Relaxed surfaces of Cr2Zn5N7 (Cc)

Miller indices refer to the conventional cell with roughly a = 14.1 Å, b = 5.5 Å, c = 8.2 Å, beta = 93.6°. A slab's termination, or an adsorbate's site, needn't be the most stable one. Unless it was free, the lattice is the bulk crystal's, which may come from another functional.

A (201) slab (8 Cr, 28 N and 20 Zn atoms, net moment 2 μB), relaxed in r2SCAN with the first 21 atoms held:
56
Lattice="5.4859 0 0 -2.743 11.1012 0 0 0 24.4636" pbc="T T F"
Zn 3.652 0.044 11.37
Cr 0.922 1.596 11.446
Zn 3.674 3.208 11.402
Zn 0.931 4.786 11.41
Cr 3.688 6.341 11.411
Zn 0.927 7.944 11.449
Zn -1.886 9.529 11.405
N 1.744 0.144 11.989
N 4.745 1.61 11.991
N -0.986 4.945 12.027
N 2.029 6.359 11.974
N -0.996 7.822 11.962
N 1.768 3.064 12.138
N 1.766 9.57 12.326
Zn 1.812 0.023 13.995
Zn 4.555 1.602 14.003
Cr 1.798 3.156 14.004
Zn -0.927 4.76 14.042
Zn 1.886 6.345 13.998
Zn -0.909 7.961 13.962
Cr 1.821 9.513 14.039
N -0.996 4.987 7.274
Cr -0.924 4.824 8.807
Zn 1.846 3.263 9.022
Zn 1.83 6.364 9.028
Cr 1.816 9.562 9.022
Zn 1.802 0.024 9.113
Zn 4.601 1.665 9.105
Zn -0.906 7.929 9.056
N -1.954 9.509 9.235
N 0.969 11.058 9.203
N 3.715 3.32 9.336
N 0.972 8.053 9.305
N 0.792 4.815 9.359
N 0.97 1.658 9.585
N 3.7 6.286 9.571
N 0.987 1.784 14.647
N 3.434 3.162 14.554
N 1.007 4.595 14.556
N 1.014 8.083 14.558
N -2.021 9.546 14.565
N 0.967 10.99 14.664
N 3.723 6.369 14.754
Zn 3.926 3.191 16.532
Zn 0.809 5.136 16.531
Zn 0.777 1.195 16.571
Cr 3.695 6.342 16.582
Cr 0.915 11.074 16.608
Zn 0.95 7.972 16.736
Zn -1.816 9.391 16.697
N 4.444 1.449 17.014
N -0.709 10.993 17.031
N -0.983 4.875 17.077
N 2.073 6.406 17.072
N -0.95 7.714 17.066
N 1.758 9.729 17.066

A (11-1) slab (12 Cr, 42 N and 30 Zn atoms, net moment 4 μB), relaxed in r2SCAN with the first 31 atoms held:
84
Lattice="7.5374 0 0 -2.4272 9.5738 0 0 0 27.3972" pbc="T T F"
Zn 0.238 7.062 11.371
N -1.093 5.537 11.504
Zn 4.669 6.457 11.517
N 3.221 5.104 11.91
Zn 4.208 3.359 12.069
Zn 1.077 2.77 12.192
N 2.879 1.894 12.431
N 7.179 1.382 12.553
Zn -1.751 9.248 12.673
Zn 2.674 8.569 12.772
N 1.394 7.038 13.025
N 4.495 7.74 13.067
Cr 2.232 5.52 13.292
Zn -0.861 4.889 13.382
N 1.069 4.29 13.571
N 5.429 3.324 13.682
Cr 6.176 1.786 13.932
Cr 3.118 1.165 14.009
N 4.824 0.511 14.121
N -0.432 9.456 14.2
Cr 4.653 6.983 14.612
Zn 0.211 7.563 14.561
N 3.321 5.679 14.753
N -1.284 6.242 14.784
Zn 4.207 3.883 15.19
N 2.897 2.347 15.28
Zn 1.088 3.22 15.299
N -0.344 1.816 15.383
Zn 0.669 0.126 15.747
N 4.448 8.174 15.881
Zn 2.672 9.094 15.893
Zn -0.605 3.456 7.516
N 5.193 2.495 7.555
Zn 6.029 0.798 7.946
N 2.457 8.81 8.077
Zn 0.669 9.566 8.088
N -0.796 8.334 8.168
Zn 0.087 6.653 8.545
N -0.962 5.071 8.594
N 3.421 4.385 8.695
Zn 4.751 5.755 8.66
Zn 1.096 2.263 8.893
Cr 4.184 2.886 8.869
N 2.966 1.638 9.112
N -0.118 0.648 9.336
Cr -1.789 8.697 9.518
Cr 2.705 8.074 9.593
N 4.416 7.398 9.703
N 1.569 6.798 9.807
Zn 2.186 4.893 10.168
Cr -0.876 4.297 10.282
N 5.304 3.013 10.378
N 0.717 3.557 10.386
Zn 6.171 1.244 10.846
Zn 3.081 0.603 10.913
N 2.459 9.257 10.89
N -0.781 8.744 10.99
N 1.197 7.735 16.29
Zn 2.172 5.97 16.402
Zn -0.915 5.401 16.545
N 0.846 4.507 16.814
N 5.16 4.041 16.934
Zn 6.19 2.323 17.026
Zn 3.147 1.633 17.197
N 1.837 0.12 17.425
N 4.943 0.814 17.41
Cr 0.246 8.167 17.704
Zn 4.678 7.535 17.769
N 3.436 5.996 18.011
N -0.93 6.93 17.978
Cr 4.126 4.44 18.305
N 2.807 3.218 18.392
Cr 1.129 3.784 18.435
Zn 0.486 0.642 18.729
N -0.058 2.511 18.687
Cr 2.671 9.57 18.995
N 1.334 8.257 19.069
N 4.255 8.909 19.088
Zn 2.043 6.484 19.289
Zn -0.93 5.596 19.424
N 0.89 4.981 19.619
N 5.104 4.461 19.725
Zn 5.838 2.7 19.858
N 4.936 1.08 20.175

A (001) slab (8 Cr, 28 N and 20 Zn atoms, net moment 2 μB), relaxed in r2SCAN with the first 26 atoms held:
56
Lattice="5.4859 0 0 -2.743 7.0206 0 0 0 30.3851" pbc="T T F"
N 3.72 2.601 11.83
Zn 0.931 4.882 11.808
Zn 4.559 0.857 12.44
N -0.975 5.328 12.409
N 0.996 1.154 12.876
Cr 3.665 3.828 13.027
N 2.002 4.24 13.384
Cr -0.945 6.769 13.599
N 3.457 0.177 13.965
Zn 0.909 2.725 14.122
N -0.999 3.25 14.466
Zn 1.812 5.72 14.746
N -1.757 6.283 15.045
Zn 3.6 1.662 15.34
N 1.766 2.37 15.93
Zn -0.931 4.651 15.908
Zn 0.927 0.626 16.54
N 0.975 5.097 16.509
N 4.49 0.923 16.976
Cr 1.821 3.597 17.127
N 3.483 4.009 17.484
Cr 0.945 6.538 17.699
N -0.714 6.966 18.065
Zn -0.909 2.494 18.222
N 0.999 3.019 18.566
Zn -1.812 5.489 18.846
Zn -0.06 4.357 7.154
Zn 3.68 2.802 7.359
N 1.741 2.947 7.722
N 0.954 5.572 8.366
Zn 0.906 1.377 8.551
N 4.454 1.398 8.687
Cr 1.837 4.119 8.989
N 3.444 4.436 9.365
Cr 0.937 7.005 9.43
N 2.023 0.419 9.825
Zn -0.908 2.962 10.063
N 0.982 3.447 10.406
Zn -1.802 5.969 10.614
N 1.732 6.551 10.901
Zn 1.904 1.894 11.272
N 1.739 6.047 19.103
Zn 1.906 1.434 19.466
N 3.727 2.097 19.988
Zn 0.925 4.418 20.074
N -0.979 4.846 20.55
Zn 4.516 0.439 20.716
N 0.979 0.662 21.049
Cr 3.672 3.349 21.225
N 1.967 3.745 21.673
Cr -0.902 6.292 21.804
Zn 0.817 2.276 22.113
N 0.731 6.593 22.131
N -0.981 2.824 22.487
Zn 2.022 5.366 22.777
N -1.638 5.797 23.144

A (101) slab (12 Cr, 42 N and 30 Zn atoms, net moment 6 μB), relaxed in r2SCAN with the first 28 atoms held:
84
Lattice="5.4859 0 0 0 16.6612 0 0 0 24.1318" pbc="T T F"
Zn 4.559 3.727 10.595
Zn 3.67 12.058 10.595
N 3.72 5.546 10.923
N 4.509 13.876 10.923
Cr 1.798 2.192 11.059
N 0.996 3.771 11.121
Cr 0.945 10.523 11.059
N 1.747 12.102 11.121
Zn 4.555 0.714 11.541
Zn 3.674 9.045 11.541
N 3.457 2.385 11.587
N 4.772 10.716 11.587
Zn 0.931 7.542 12.025
Zn 1.812 15.873 12.025
N 0.986 1.057 12.078
N 1.757 9.388 12.078
Cr 3.665 6.025 12.569
Cr 4.564 14.355 12.569
N 4.511 7.635 12.769
N 3.718 15.965 12.769
Zn 0.909 4.526 12.979
Zn 1.834 12.856 12.979
N 2.002 6.208 13.082
N 0.74 14.538 13.082
Zn 3.6 3.001 13.516
N 4.487 4.813 13.537
Zn 4.629 11.331 13.516
N 3.742 13.144 13.537
Zn 1 6.137 7.431
Zn 1.743 14.468 7.431
N 1.752 7.901 7.547
N 0.991 16.232 7.547
N 4.589 5.965 7.631
N 3.639 14.295 7.631
Cr 3.727 4.53 7.654
Cr 4.501 12.861 7.654
N 2.016 4.631 8.083
N 0.727 12.961 8.083
Zn 0.951 3.07 8.373
Zn 1.792 11.4 8.373
N 4.545 3.18 8.533
N 3.684 11.51 8.533
Zn 3.702 1.499 8.831
Zn 4.527 9.83 8.831
Cr 1.799 8.264 9.108
Cr 0.944 16.594 9.108
N 1.795 1.564 9.314
N 0.948 9.894 9.314
Zn 4.524 6.767 9.48
Zn 3.704 15.098 9.48
N 4.735 0.095 9.631
N 3.494 8.426 9.631
Zn 1.888 5.255 10.101
N 0.955 7.028 10.06
Zn 0.854 13.586 10.101
N 1.788 15.359 10.06
Zn 0.936 1.526 13.996
Zn 1.807 9.857 13.996
N 1.763 3.282 14.307
N 0.98 11.613 14.307
Cr 4.507 8.307 14.532
Cr 3.722 16.638 14.532
N 4.501 1.545 14.625
N 3.728 9.876 14.625
N 2.009 0.073 15.042
N 0.734 8.404 15.042
Zn 1.816 6.747 15.051
Zn 0.927 15.077 15.051
N 3.719 7.182 15.43
N 4.51 15.513 15.43
Zn 4.551 5.385 15.583
Zn 3.678 13.716 15.583
Cr 1.791 3.864 16.031
N 0.965 5.324 16.049
Cr 0.952 12.195 16.031
N 1.778 13.654 16.049
Zn 4.684 2.642 16.323
Zn 3.545 10.973 16.323
Zn 1.711 1.101 16.537
N 3.419 4.047 16.46
Zn 1.031 9.431 16.537
N 4.81 12.377 16.46
N 0.956 2.667 17.071
N 1.787 10.997 17.071
